Relaxed point defects in Cu4CdSi2S7 (Cc)

Each is one defect in a periodic cell, named by the atoms that it adds and removes. Nearby atoms may have rearranged, and its site needn't be the most stable one. Unless it was free, the lattice is the bulk crystal's, which may come from another functional.

Cd in place of one S atom (Cd7Cu24S41Si12, charge -3, atomic moments summing to 0.5 μB), loosely relaxed in r2SCAN:
84
Lattice="-0.3697 0 9.6991 8.264 -9.6406 0.0188 8.264 9.6406 0.0188" pbc="T T T"
Cu 8.226 -8.715 0.019
Cu 8.257 3.927 0.112
S 2.729 -2.172 0.228
S 11.027 -5.235 0.288
S 11.025 1.079 0.252
Cu 3.127 2.159 0.42
S 6.53 5.469 0.552
Cu 11.701 -1.062 0.696
Cu 11.756 5.339 0.65
S 6.332 -1.269 0.853
S 14.604 1.981 0.879
Cd 7.06 -5.29 1.434
S 9.918 -2.265 1.533
S 1.644 0.835 1.53
S 10.082 4.104 1.547
Cd 7.072 7.664 1.486
Si 2.22 -1.153 2.009
Si 10.514 2.095 2.04
Si 6.613 3.756 1.957
Si 10.53 -4.206 2.145
S 5.003 -4.18 2.337
Cd 6.406 1.065 2.304
S 13.253 -0.867 2.37
Si 5.66 -2.179 2.624
Cd 4.272 2.967 2.609
Si 13.95 1.102 2.713
S 8.91 -5.318 3.066
S 9.019 1.091 3.086
S 8.949 7.485 3.108
Cu 9.408 -7.556 3.402
Cu 9.257 -1.161 3.398
Cu 9.391 5.219 3.419
S 3.867 -1.233 3.54
S 12.053 -4.088 3.602
S 12.26 2.175 3.577
S 7.361 -8.525 4.022
S 7.262 -2.127 4.043
S 7.394 4.369 3.959
Cu 4.496 0.903 4.135
Cu 4.456 -5.326 4.265
Cu 12.606 -1.955 4.305
Cu 8.18 2.409 4.818
Cu 8.089 -4.098 4.872
Cu 8.066 8.732 4.885
S 10.745 -1.004 5.14
S 2.657 2.052 5.071
S 10.873 5.308 5.137
Cu 11.481 -5.363 5.473
Cu 11.492 1.122 5.54
Cu 3.201 -2.175 5.586
S 6.187 -5.169 5.706
S 14.392 -1.956 5.702
S 6.153 1.347 5.681
Cd 6.814 5.229 6.226
Cd 6.87 -7.546 6.298
Cd 6.836 -0.993 6.272
S 9.77 -4.078 6.41
S 1.484 -0.921 6.416
S 9.759 2.3 6.472
Si 10.288 -2.078 6.887
Si 2.054 1.081 6.872
Si 10.297 4.293 6.887
S 4.815 -2.273 7.18
S 13.056 0.96 7.186
S 4.746 4.111 7.185
Si 5.489 -4.263 7.503
Si 13.733 -1.038 7.501
Si 5.501 2.145 7.558
S 8.753 -7.483 7.939
S 8.715 -1.066 7.935
S 8.726 5.255 7.94
Cu 9.156 -5.202 8.279
Cu 9.076 7.519 8.258
S 11.998 -2.107 8.381
S 3.726 1.027 8.385
Cu 9.005 1.252 8.365
S 12.04 4.27 8.368
S 7.113 8.604 8.819
S 7.123 -4.311 8.859
Cu 12.519 -4.258 9.1
Cu 4.223 -1.144 9.134
S 6.937 1.938 9.062
Cu 12.487 2.084 9.132
Cu 7.869 -2.286 9.711

Cd in place of one S atom (Cd7Cu24S41Si12, charge -5, atomic moments summing to 0.5 μB), loosely relaxed in r2SCAN:
84
Lattice="-0.3697 0 9.6991 8.264 -9.6406 0.0188 8.264 9.6406 0.0188" pbc="T T T"
S 10.97 -5.271 0.211
S 2.702 -2.154 0.304
S 11.06 0.956 0.268
Cu 3.254 2.203 0.577
Cu 11.722 -1.187 0.695
S 6.373 5.141 0.789
S 6.316 -1.193 0.884
S 14.752 1.766 0.948
Cu 11.718 5.451 0.889
Cd 6.97 -5.283 1.111
Cd 6.961 7.505 1.377
Cd 7.05 1.183 1.476
S 9.898 -2.291 1.565
S 1.653 0.9 1.618
S 10.068 4.063 1.576
Si 10.406 -4.3 1.998
Si 2.195 -1.099 2.037
Si 10.579 2.055 1.994
S 4.883 2.371 2.162
S 5.114 -4.062 2.417
S 13.238 -0.991 2.425
Si 5.609 4.311 2.581
Si 5.75 -2.096 2.745
Si 13.993 0.981 2.728
S 8.816 -5.329 2.994
S 8.831 7.544 3.032
S 9.012 1.151 3.089
Cu 9.151 5.256 3.246
Cu 9.211 -1.141 3.437
Cu 9.307 -7.562 3.508
S 12.13 -4.285 3.487
S 3.87 -1.051 3.505
S 12.284 2.121 3.503
Cu 4.134 1.177 3.985
S 7.204 4.402 3.962
S 7.303 -8.561 4.128
Cu 4.415 -5.326 4.184
S 7.252 -2.078 4.213
Cu 12.671 -2.178 4.348
Cd 6.541 0.719 4.694
S 10.77 5.418 4.762
Cu 8 -4.14 4.889
Cu 8.005 8.683 4.875
S 10.826 -1.118 5.087
S 2.552 2.182 5.182
Cu 3.186 -2.157 5.44
Cu 11.548 1.016 5.467
Cu 7.977 2.759 5.536
Cu 11.586 -5.313 5.573
S 6.021 -5.202 5.745
S 14.443 -2.09 5.741
S 9.784 -4.132 6.349
S 1.466 -0.851 6.31
Cd 6.77 -7.481 6.36
S 10.081 2.465 6.395
Cd 6.993 5.2 6.481
Si 10.835 4.487 6.667
Si 10.22 -2.115 6.868
Si 2.043 1.086 6.968
Si 6.284 2.243 7.03
S 13.081 0.795 7.195
S 4.869 4.086 7.176
S 4.507 -2.444 7.251
Cd 6.089 -0.393 7.255
Si 4.801 -4.554 7.472
Si 13.782 -1.177 7.55
S 8.712 -1.012 7.817
S 9.126 5.385 7.8
S 8.676 -7.489 7.931
Cu 9.237 1.232 8.173
Cu 9.24 7.612 8.186
Cu 9.017 -5.176 8.261
S 12.066 -2.202 8.397
S 3.526 1.022 8.454
S 7.08 -4.147 8.703
S 7.207 8.46 8.844
S 7.346 2.237 8.995
Cu 4.273 5.249 9.034
Cu 4.153 -1.075 9.143
Cu 12.626 1.755 9.189
S 12.459 4.018 9.211
Cu 8.363 4.12 9.498
Cu 7.893 -2.253 9.617
Cu 7.982 -8.827 9.683

Cd in place of one Cu atom (Cd7Cu23S42Si12, charge +1), loosely relaxed in r2SCAN:
84
Lattice="-0.3697 0 9.6991 8.264 -9.6406 0.0188 8.264 9.6406 0.0188" pbc="T T T"
Cu 8.305 -2.331 0.019
Cu 8.269 4.087 0.023
S 11.022 -5.338 0.257
S 2.757 -2.127 0.251
S 11.009 1.071 0.255
Cu 3.512 2.183 0.622
Cu 11.713 -1.067 0.656
Cu 11.675 5.341 0.674
S 6.359 -1.285 0.837
S 6.339 5.132 0.832
S 14.482 2.064 0.914
Cd 7.061 1.082 1.446
Cd 7.05 -5.214 1.485
S 9.993 -2.314 1.55
S 1.869 0.92 1.638
S 9.967 4.102 1.554
Cd 7.001 7.44 1.553
Si 10.521 -4.303 2.028
Si 2.286 -1.134 2.043
Si 10.498 2.109 2.02
S 4.959 -4.138 2.335
S 13.238 -0.929 2.343
S 5.012 2.268 2.333
Si 5.683 -2.166 2.655
Si 13.88 1.058 2.705
Si 5.676 4.256 2.659
S 8.949 -5.318 3.082
S 8.95 1.086 3.084
S 8.956 7.527 3.095
Cu 9.296 -7.563 3.436
Cu 9.314 -1.184 3.407
Cu 9.307 5.251 3.404
S 12.211 -4.291 3.532
S 3.963 -1.087 3.534
S 12.184 2.145 3.567
S 7.3 -8.551 3.988
S 7.306 -2.099 4.027
S 7.307 4.32 4.025
Cu 4.454 1.088 4.246
Cu 4.41 -5.326 4.252
Cu 12.658 -2.095 4.268
Cu 8.072 -4.087 4.872
Cu 8.117 2.319 4.869
Cu 8.077 8.75 4.879
S 2.62 2.141 5.046
S 10.833 -1.07 5.108
S 10.835 5.349 5.102
Cu 11.512 -5.337 5.532
Cu 3.246 -2.145 5.523
Cu 11.523 1.064 5.547
S 6.16 -5.151 5.681
S 14.421 -1.964 5.683
S 6.186 1.266 5.688
Cd 6.811 -7.516 6.225
Cd 6.849 -1.105 6.309
Cd 6.865 5.31 6.307
S 9.785 -4.102 6.374
S 1.519 -0.885 6.383
S 9.798 2.311 6.407
Si 2.12 1.096 6.796
Si 10.299 -2.113 6.858
Si 10.327 4.305 6.863
S 4.793 -2.286 7.185
S 13.097 0.914 7.21
S 4.803 4.147 7.186
Si 5.48 -4.272 7.501
Si 13.712 -1.097 7.485
Si 5.497 2.161 7.494
S 8.813 -7.411 7.763
S 8.754 -1.09 7.928
S 8.77 5.321 7.928
Cu 9.176 7.585 8.247
Cu 9.151 -5.168 8.264
S 3.765 1.059 8.345
Cu 9.118 1.18 8.257
S 11.998 -2.148 8.362
S 12.015 4.288 8.378
S 7.115 -4.334 8.869
S 7.115 2.102 8.872
S 7.054 8.302 8.868
Cu 4.237 -1.121 9.109
Cu 12.442 2.102 9.078
Cu 4.226 5.335 9.095
Cd 7.911 -8.763 9.691

Cd in place of one Si atom (Cd7Cu24S42Si11, charge -2), loosely relaxed in r2SCAN:
84
Lattice="-0.3697 0 9.6991 8.264 -9.6406 0.0188 8.264 9.6406 0.0188" pbc="T T T"
Cu 8.318 4.126 0.085
S 11.001 -5.325 0.247
S 2.692 -2.211 0.26
S 11.131 1.094 0.251
Cu 11.708 -1.068 0.704
Cu 3.355 2.161 0.674
Cu 11.715 5.311 0.684
S 6.306 -1.26 0.838
S 6.34 5.167 0.826
S 14.659 1.958 0.869
Cd 7.039 7.502 1.437
Cd 7.08 -5.315 1.471
S 9.964 -2.311 1.541
Cd 7.054 1.114 1.508
S 1.668 0.862 1.574
S 10.022 4.11 1.607
Si 10.507 -4.304 2.013
Si 2.225 -1.13 2.007
Si 10.553 2.106 2.001
S 4.999 -4.176 2.328
S 4.951 2.311 2.289
S 13.276 -0.928 2.358
Si 5.665 -2.179 2.637
Si 5.67 4.272 2.64
Si 13.957 1.061 2.671
S 8.971 -5.358 3.089
S 9.033 1.08 3.066
S 8.914 7.515 3.088
Cu 9.302 -1.189 3.405
Cu 9.294 5.261 3.425
Cu 9.377 -7.638 3.487
S 12.198 -4.258 3.496
S 3.921 -1.101 3.492
S 12.245 2.141 3.54
S 7.313 -8.52 4.023
S 7.304 -2.162 3.978
S 7.288 4.338 4.024
Cu 4.397 1.079 4.183
Cu 4.414 -5.33 4.252
Cu 12.668 -2.087 4.28
Cu 8.137 2.324 4.807
Cu 8.047 -4.116 4.866
Cu 8.071 8.758 4.864
S 10.823 -1.086 5.112
S 10.843 5.352 5.108
S 2.606 2.124 5.163
S 6.31 1.095 5.35
Cu 11.471 -5.278 5.47
Cu 3.254 -2.132 5.525
Cu 11.531 1.061 5.516
S 6.151 -5.172 5.699
S 14.424 -1.908 5.699
Cd 6.857 -7.532 6.287
Cd 6.885 -1.076 6.271
Cd 6.825 5.332 6.329
S 9.731 -4.094 6.392
S 1.491 -0.913 6.357
S 9.808 2.315 6.376
Si 10.307 -2.119 6.884
Si 2.06 1.057 6.934
Si 10.323 4.299 6.864
S 4.7 4.479 7.114
S 4.823 -2.282 7.176
S 13.077 0.948 7.187
Cd 5.519 2.172 7.447
Si 5.483 -4.262 7.508
Si 13.739 -1.046 7.51
S 8.707 -7.52 7.921
S 8.772 -1.079 7.933
S 8.771 5.308 7.924
Cu 9.13 7.568 8.225
Cu 9.106 -5.256 8.251
Cu 9.224 1.169 8.26
S 11.997 -2.07 8.398
S 12.031 4.282 8.382
S 3.533 0.927 8.481
S 7.111 -4.309 8.883
S 7.111 8.518 8.861
Cu 12.463 -4.255 9.132
Cu 4.165 -1.201 9.116
S 7.373 2.083 9.086
Cu 12.571 2.124 9.107
Cu 7.914 -8.77 9.714
Cu 7.888 -2.286 9.714

Cd in place of one Si atom (Cd7Cu24S42Si11, charge -1, atomic moments summing to 0.9 μB), loosely relaxed in r2SCAN:
84
Lattice="-0.3697 0 9.6991 8.264 -9.6406 0.0188 8.264 9.6406 0.0188" pbc="T T T"
Cu 8.328 4.15 0.081
S 11.004 -5.331 0.249
S 2.687 -2.206 0.261
S 11.13 1.089 0.255
Cu 11.714 -1.069 0.697
Cu 3.352 2.156 0.674
Cu 11.712 5.317 0.683
S 6.304 -1.261 0.835
S 6.339 5.157 0.823
S 14.659 1.955 0.865
Cd 7.039 7.508 1.431
Cd 7.072 -5.317 1.467
S 9.965 -2.311 1.536
Cd 7.055 1.1 1.507
S 1.664 0.865 1.58
S 10.028 4.107 1.605
Si 10.508 -4.302 2.014
Si 2.219 -1.128 2.013
Si 10.56 2.102 2.01
S 4.996 -4.173 2.328
S 4.955 2.302 2.282
S 13.275 -0.93 2.359
Si 5.662 -2.176 2.637
Si 5.667 4.262 2.643
Si 13.963 1.059 2.67
S 8.969 -5.351 3.087
S 9.031 1.074 3.066
S 8.909 7.512 3.087
Cu 9.303 -1.194 3.401
Cu 9.296 5.261 3.42
Cu 9.384 -7.625 3.487
S 12.198 -4.267 3.504
S 3.918 -1.096 3.498
S 12.247 2.14 3.54
S 7.317 -8.519 4.024
S 7.304 -2.157 3.977
S 7.29 4.339 4.019
Cu 4.417 -5.331 4.25
Cu 4.415 1.086 4.195
Cu 12.667 -2.089 4.279
Cu 8.142 2.323 4.792
Cu 8.05 -4.111 4.861
Cu 8.072 8.759 4.863
S 10.823 -1.084 5.107
S 10.843 5.346 5.103
S 2.612 2.121 5.161
S 6.313 1.119 5.368
Cu 11.451 -5.284 5.508
Cu 3.25 -2.144 5.52
Cu 11.528 1.061 5.517
S 6.153 -5.171 5.695
S 14.425 -1.908 5.693
Cd 6.849 -7.532 6.287
Cd 6.87 -1.084 6.263
S 1.497 -0.912 6.349
Cd 6.824 5.343 6.313
S 9.716 -4.089 6.402
S 9.802 2.319 6.376
Si 10.311 -2.111 6.879
Si 2.056 1.057 6.943
Si 10.334 4.301 6.864
S 4.701 4.468 7.122
S 4.815 -2.284 7.175
S 13.07 0.943 7.189
Si 5.486 -4.264 7.504
Si 13.747 -1.045 7.506
Cd 5.519 2.161 7.482
S 8.706 -7.515 7.918
S 8.761 -1.08 7.93
S 8.771 5.315 7.911
Cu 9.137 7.573 8.22
Cu 9.102 -5.257 8.258
Cu 9.221 1.161 8.257
S 12 -2.08 8.395
S 12.033 4.28 8.384
S 3.531 0.921 8.488
S 7.11 -4.305 8.883
S 7.116 8.52 8.857
Cu 12.462 -4.249 9.13
Cu 4.163 -1.211 9.115
S 7.394 2.108 9.093
Cu 12.568 2.123 9.107
Cu 7.914 -8.768 9.714
Cu 7.885 -2.287 9.714

Si in place of one S atom (Cd6Cu24S41Si13, charge -2), loosely relaxed in r2SCAN:
84
Lattice="-0.3697 0 9.6991 8.264 -9.6406 0.0188 8.264 9.6406 0.0188" pbc="T T T"
Cu 8.283 -2.32 0.064
S 2.749 -2.151 0.219
S 11.043 1.076 0.215
S 10.984 -5.298 0.267
Cu 3.392 2.172 0.579
Cu 11.706 -1.067 0.686
Cu 11.685 5.342 0.667
S 6.351 5.192 0.827
S 6.347 -1.249 0.856
S 14.624 1.948 0.866
Cd 7.034 -5.311 1.477
S 1.708 0.88 1.519
Cd 7.012 1.144 1.515
S 9.983 4.099 1.534
Cd 7.046 7.528 1.464
S 9.973 -2.291 1.605
Si 10.489 -4.292 2.047
Si 2.252 -1.116 1.989
Si 10.53 2.102 1.98
S 4.97 -4.147 2.328
S 4.912 2.342 2.258
S 13.257 -0.927 2.355
Si 5.658 4.287 2.629
Si 5.684 -2.159 2.668
Si 13.938 1.057 2.678
S 8.942 -5.349 3.092
S 8.987 1.14 3.07
S 8.951 7.507 3.069
Cu 9.331 -7.628 3.407
Cu 9.239 -1.138 3.446
Cu 9.347 5.235 3.395
S 12.2 -4.268 3.534
S 3.914 -1.075 3.483
S 12.221 2.146 3.527
S 7.308 -8.549 4.02
S 7.304 4.407 3.969
S 7.266 -2.131 4.053
Cu 4.353 1.096 4.214
Cu 4.429 -5.325 4.258
Cu 12.674 -2.075 4.289
Cu 8.075 -4.09 4.885
Cu 8.149 2.375 4.883
Cu 8.075 8.725 4.873
S 10.819 -1.084 5.119
S 2.53 2.147 5.102
S 10.853 5.35 5.115
Si 6.228 1.315 5.411
Cu 3.263 -2.124 5.517
Cu 11.534 1.059 5.52
Cu 11.545 -5.364 5.553
S 6.174 -5.183 5.707
S 14.442 -2.016 5.72
Cd 6.892 -7.536 6.301
Cd 6.803 5.164 6.319
S 9.799 -4.117 6.392
S 1.518 -0.892 6.375
Cd 6.806 -0.836 6.392
S 9.834 2.312 6.416
Si 10.318 -2.125 6.895
Si 2.097 1.091 6.879
Si 10.343 4.294 6.875
S 4.819 -2.316 7.181
S 13.104 0.904 7.178
S 4.754 4.149 7.265
Si 5.562 2.101 7.364
Si 5.485 -4.272 7.519
Si 13.767 -1.09 7.511
S 8.762 -7.528 7.936
S 8.764 5.316 7.905
S 8.8 -1.145 7.981
Cu 9.111 -5.253 8.242
Cu 9.134 7.581 8.236
Cu 9.071 1.156 8.252
S 12.039 -2.136 8.398
S 3.736 1.064 8.374
S 12.038 4.258 8.397
S 7.119 -4.326 8.895
S 7.109 2.099 8.933
S 7.125 8.518 8.874
Cu 12.479 -4.299 9.147
Cu 4.232 -1.116 9.088
Cu 12.523 2.067 9.1
Cu 7.901 -8.761 9.716
Cu 7.894 4.079 9.712

Si in place of one S atom (Cd6Cu24S41Si13, charge -1, atomic moments summing to 0.6 μB), loosely relaxed in r2SCAN:
84
Lattice="-0.3697 0 9.6991 8.264 -9.6406 0.0188 8.264 9.6406 0.0188" pbc="T T T"
Cu 8.294 -2.342 0.036
Cu 8.264 4.093 0.021
S 2.755 -2.152 0.238
S 11.022 1.064 0.215
S 10.986 -5.306 0.27
Cu 3.384 2.177 0.601
Cu 11.705 -1.07 0.695
Cu 11.686 5.332 0.672
S 6.36 -1.276 0.847
S 6.349 5.207 0.824
S 14.625 1.939 0.863
Cd 7.052 -5.334 1.484
S 1.711 0.883 1.534
Cd 7.047 1.104 1.465
S 9.976 4.094 1.543
Cd 7.056 7.546 1.465
S 9.972 -2.307 1.587
Si 2.257 -1.113 2.003
Si 10.531 2.098 1.981
Si 10.489 -4.301 2.051
S 4.973 2.344 2.225
S 4.981 -4.16 2.322
S 13.26 -0.93 2.358
Si 5.666 4.312 2.625
Si 5.702 -2.181 2.662
Si 13.943 1.054 2.677
S 8.985 1.099 3.05
S 8.949 -5.349 3.11
S 8.961 7.508 3.082
Cu 9.357 -7.626 3.434
Cu 9.273 -1.179 3.446
Cu 9.339 5.234 3.401
S 12.206 -4.266 3.53
S 3.944 -1.088 3.502
S 12.218 2.144 3.523
S 7.312 -8.542 4.025
S 7.284 -2.137 4.049
S 7.287 4.436 3.994
Cu 4.392 1.145 4.103
Cu 4.423 -5.326 4.254
Cu 12.677 -2.075 4.289
Cu 8.152 2.42 4.787
Cu 8.072 -4.097 4.892
Cu 8.077 8.733 4.877
S 10.826 -1.084 5.121
S 2.61 2.142 5.11
S 10.846 5.342 5.117
Cu 11.553 -5.331 5.55
Cu 3.265 -2.139 5.53
Cu 11.528 1.062 5.523
Si 6.236 1.342 5.472
S 6.166 -5.189 5.704
S 14.435 -1.985 5.721
Cd 6.879 -7.542 6.307
Cd 6.79 5.236 6.344
S 9.796 -4.122 6.396
S 1.527 -0.894 6.376
Cd 6.752 -0.892 6.357
S 9.785 2.298 6.385
Si 10.305 -2.125 6.887
Si 2.1 1.083 6.881
Si 10.321 4.287 6.871
S 4.802 -2.335 7.204
S 13.087 0.919 7.185
S 4.743 4.183 7.283
Si 5.504 2.15 7.441
Si 5.478 -4.298 7.521
Si 13.753 -1.073 7.518
S 8.773 -7.531 7.924
S 8.758 -1.143 7.944
S 8.761 5.322 7.913
Cu 9.111 -5.256 8.247
Cu 9.061 1.144 8.236
Cu 9.144 7.587 8.246
S 12.017 -2.117 8.394
S 3.737 1.062 8.395
S 12.014 4.239 8.388
S 7.11 -4.351 8.895
S 7.109 2.122 8.908
S 7.125 8.518 8.868
Cu 4.234 -1.124 9.104
Cu 12.509 2.057 9.116
Cu 12.458 -4.264 9.163
Cu 7.907 -8.765 9.716

Si in place of one Cu atom (Cd6Cu23S42Si13, charge +3), loosely relaxed in r2SCAN:
84
Lattice="-0.3697 0 9.6991 8.264 -9.6406 0.0188 8.264 9.6406 0.0188" pbc="T T T"
Cu 8.262 -8.729 0.043
Cu 8.299 -2.328 0.021
S 11.04 -5.369 0.227
S 2.721 -2.049 0.268
S 11.025 1.069 0.265
Cu 3.459 2.145 0.633
Cu 11.698 -1.07 0.712
Cu 11.651 5.388 0.691
S 6.36 -1.274 0.84
S 14.631 1.969 0.825
S 6.349 5.139 0.804
Cd 6.913 -5.27 1.395
Cd 7.088 1.09 1.433
Cd 7.049 7.474 1.414
S 9.965 -2.362 1.58
S 1.683 0.967 1.633
S 9.958 4.112 1.553
Si 10.634 -4.306 1.978
Si 10.498 2.121 2.016
Si 2.266 -1.176 2.113
S 5.006 2.271 2.292
S 4.938 -4.122 2.358
S 13.304 -0.922 2.366
Si 13.888 1.083 2.588
Si 5.713 4.255 2.632
Si 5.699 -2.163 2.651
S 8.931 -5.445 3.049
S 8.958 1.089 3.086
S 8.915 7.524 3.108
Si 9.245 -7.588 3.418
Cu 9.318 -1.17 3.415
Cu 9.307 5.244 3.418
S 12.244 -4.276 3.508
S 3.958 -1.066 3.549
S 12.24 2.153 3.539
S 7.334 -2.15 4.018
S 7.31 4.311 4.023
S 7.381 -8.482 4.082
Cu 4.411 1.146 4.206
Cu 12.698 -2.07 4.288
Cu 12.665 4.311 4.286
Cu 8.036 -4.137 4.898
Cu 8.099 2.306 4.871
Cu 8.091 8.762 4.894
S 2.505 2.129 4.992
S 10.848 -1.084 5.099
S 10.833 5.355 5.111
Cu 11.498 -5.341 5.469
Cu 3.309 -2.169 5.534
Cu 11.524 1.064 5.506
S 6.139 -5.178 5.703
S 14.45 -1.931 5.718
S 6.132 1.25 5.661
Cd 6.887 -1.107 6.297
Cd 6.852 5.317 6.299
S 9.789 -4.118 6.365
S 1.541 -0.944 6.373
S 9.799 2.303 6.395
Cd 6.807 -7.463 6.476
Si 10.336 -2.115 6.864
Si 2.017 1.013 6.909
Si 10.312 4.303 6.867
S 4.762 4.125 7.129
S 4.827 -2.267 7.204
S 13.052 0.931 7.201
Si 5.472 -4.262 7.521
Si 13.755 -1.049 7.535
Si 5.5 2.161 7.478
S 8.778 -1.108 7.935
S 8.747 5.315 7.931
S 8.801 -7.513 7.962
Cu 9.149 -5.23 8.232
S 3.744 1.059 8.337
Cu 9.141 1.168 8.255
Cu 9.118 7.558 8.252
S 12.031 -2.141 8.393
S 12.001 4.317 8.4
S 7.117 2.091 8.846
S 7.142 -4.334 8.859
S 7.141 8.549 8.88
Cu 4.235 -1.115 9.123
Cu 12.459 2.118 9.102
Cu 4.241 5.318 9.057
Cu 7.898 4.074 9.715

Si in place of one Cu atom (Cd6Cu23S42Si13, charge +2, atomic moments summing to 0.6 μB), loosely relaxed in r2SCAN:
84
Lattice="-0.3697 0 9.6991 8.264 -9.6406 0.0188 8.264 9.6406 0.0188" pbc="T T T"
Cu 8.249 -8.715 0.027
S 11.036 -5.373 0.239
S 2.736 -2.087 0.246
S 11.005 1.058 0.261
Cu 11.649 -1.119 0.662
Cu 3.469 2.145 0.669
Cu 11.66 5.366 0.676
S 6.366 -1.291 0.833
S 14.58 1.949 0.822
S 6.355 5.162 0.83
Cd 6.969 -5.333 1.44
Cd 7.041 1.082 1.437
Cd 7.034 7.525 1.428
S 1.703 0.932 1.549
S 9.946 4.121 1.546
S 9.94 -2.388 1.592
Si 10.591 -4.343 2.008
Si 10.458 2.12 2.005
Si 2.256 -1.151 2.058
S 4.956 -4.148 2.334
S 13.217 -0.959 2.32
S 4.996 2.279 2.342
Si 5.694 -2.181 2.643
Si 13.797 1.051 2.583
Si 5.701 4.269 2.647
S 8.981 -5.506 3.065
S 8.919 1.088 3.08
S 8.917 7.552 3.101
Cu 9.296 -1.178 3.415
Cu 9.295 5.261 3.411
Si 9.314 -7.758 3.54
S 12.236 -4.27 3.523
S 3.953 -1.084 3.52
S 12.161 2.162 3.508
S 7.189 -8.479 3.996
S 7.32 -2.176 4.022
S 7.306 4.32 4.031
Cu 4.469 1.077 4.246
Cu 12.689 -2.063 4.287
Cu 12.666 4.314 4.277
Cu 8.059 -4.184 4.86
Cu 8.108 2.322 4.873
Cu 8.097 8.866 4.865
S 10.832 -1.076 5.097
S 10.831 5.362 5.101
S 2.74 2.211 5.163
Cu 11.573 -5.25 5.544
Cu 3.271 -2.147 5.528
Cu 11.521 1.071 5.5
S 6.145 -5.196 5.699
S 14.457 -1.906 5.698
S 6.189 1.25 5.7
Cd 6.88 -1.127 6.296
S 1.552 -0.859 6.345
Cd 6.886 5.362 6.292
Cd 6.83 -7.517 6.403
S 9.783 -4.116 6.377
S 9.801 2.316 6.396
Si 10.322 -2.114 6.859
Si 2.093 1.091 6.909
Si 10.312 4.317 6.862
S 4.817 -2.284 7.185
S 13.047 0.934 7.195
S 4.841 4.164 7.192
Si 5.479 -4.277 7.513
Si 13.754 -1.044 7.521
Si 5.52 2.171 7.501
S 8.797 -7.508 7.941
S 8.771 -1.102 7.934
S 8.767 5.353 7.931
Cu 9.137 -5.238 8.245
Cu 9.129 1.177 8.25
Cu 9.154 7.619 8.213
S 12.027 -2.154 8.365
S 3.781 1.064 8.378
S 12.002 4.309 8.382
S 7.124 -4.351 8.879
S 7.129 2.102 8.877
S 7.143 8.552 8.864
Cu 4.242 -1.136 9.111
Cu 12.439 2.119 9.094
Cu 4.235 5.327 9.101
Cu 7.934 -2.349 9.71
Cu 7.896 4.097 9.708

Si in place of one Cd atom (Cd5Cu24S42Si13, charge +2), loosely relaxed in r2SCAN:
84
Lattice="-0.3697 0 9.6991 8.264 -9.6406 0.0188 8.264 9.6406 0.0188" pbc="T T T"
Cu 8.264 -2.246 0.023
Cu 8.291 4.051 0.021
S 2.803 -2.107 0.236
S 11.026 1.075 0.219
S 11.049 -5.378 0.281
Cu 11.711 -1.07 0.657
Cu 3.468 2.109 0.694
Cu 11.683 5.361 0.659
S 6.386 5.166 0.814
S 6.413 -0.983 0.925
S 14.608 1.948 0.859
Si 6.958 1.119 1.378
Cd 7.054 7.572 1.434
Cd 7.071 -5.35 1.467
S 9.986 -2.32 1.545
S 1.717 0.905 1.538
S 9.965 4.146 1.557
Si 10.507 2.157 1.928
Si 10.512 -4.322 2.028
Si 2.236 -1.091 2
S 5.193 2.125 2.239
S 5.016 -4.083 2.288
S 13.242 -0.947 2.344
Si 5.755 4.285 2.624
Si 5.656 -2.119 2.745
Si 13.927 1.04 2.664
S 8.669 1.09 2.805
S 8.959 -5.324 3.105
S 8.944 7.531 3.073
Cu 9.333 -7.597 3.416
Cu 9.246 -1.131 3.367
Cu 9.304 5.274 3.428
S 12.247 -4.375 3.518
S 3.931 -1.061 3.546
S 12.14 2.135 3.487
S 7.294 -8.515 4.015
S 7.322 4.302 4.037
S 7.303 -2.095 4.058
Cu 4.413 -5.33 4.218
Cu 12.642 -2.116 4.265
Cu 4.49 1.085 4.261
Cu 8.089 2.266 4.785
Cu 8.094 -4.096 4.903
Cu 8.07 8.762 4.863
S 10.794 -1.079 5.049
S 2.628 2.119 5.067
S 10.842 5.347 5.109
Cu 11.487 1.058 5.487
Cu 11.502 -5.359 5.567
Cu 3.247 -2.14 5.552
S 6.156 -5.141 5.692
S 14.412 -1.954 5.682
S 6.199 1.265 5.792
Cd 6.838 -7.518 6.296
Cd 6.841 -1.141 6.347
Cd 6.866 5.358 6.311
S 9.797 -4.11 6.429
S 1.513 -0.899 6.372
S 9.744 2.295 6.365
Si 2.034 1.094 6.824
Si 10.326 -2.105 6.852
Si 10.327 4.288 6.861
S 4.788 -2.279 7.229
S 13.051 0.924 7.161
S 4.834 4.126 7.227
Si 5.484 -4.273 7.523
Si 13.752 -1.055 7.502
Si 5.414 2.131 7.562
S 8.757 -7.517 7.909
S 8.772 -1.07 7.917
S 8.766 5.3 7.936
Cu 9.112 -5.262 8.293
Cu 9.109 1.217 8.267
Cu 9.149 7.591 8.26
S 12.024 -2.144 8.367
S 3.724 1.051 8.38
S 12.018 4.259 8.384
S 7.125 8.536 8.848
S 7.115 -4.264 8.91
S 7.1 1.976 9.128
Cu 12.514 2.06 9.099
Cu 4.228 5.338 9.112
Cu 4.296 -1.069 9.153
Cu 7.904 -8.743 9.711
